Relaxed structures: Ge/Si on Si0.78125Ge0.21875(001)

Each layer is strained to the substrate's lattice, and an alloy is one quasirandom cell.

A superlattice of the two layers (Ge12Si12), relaxed in r2SCAN:
24
Lattice="3.875 0 0 0 3.875 0 0 0 33.5118" pbc="T T T"
Ge 0 0 0.705
Ge 1.937 0 2.156
Ge 1.937 1.937 3.602
Ge 0 1.937 5.048
Ge 0 0 6.494
Ge 1.937 0 7.94
Ge 1.937 1.937 9.387
Ge 0 1.937 10.834
Ge 0 0 12.281
Ge 1.937 0 13.727
Ge 1.937 1.937 15.172
Ge 0 1.937 16.623
Si 0 0 18.015
Si 1.937 0 19.355
Si 1.937 1.937 20.703
Si 0 1.937 22.051
Si 0 0 23.398
Si 1.937 0 24.746
Si 1.937 1.937 26.093
Si 0 1.937 27.441
Si 0 0 28.789
Si 1.937 0 30.136
Si 1.937 1.937 31.484
Si 0 1.937 32.825
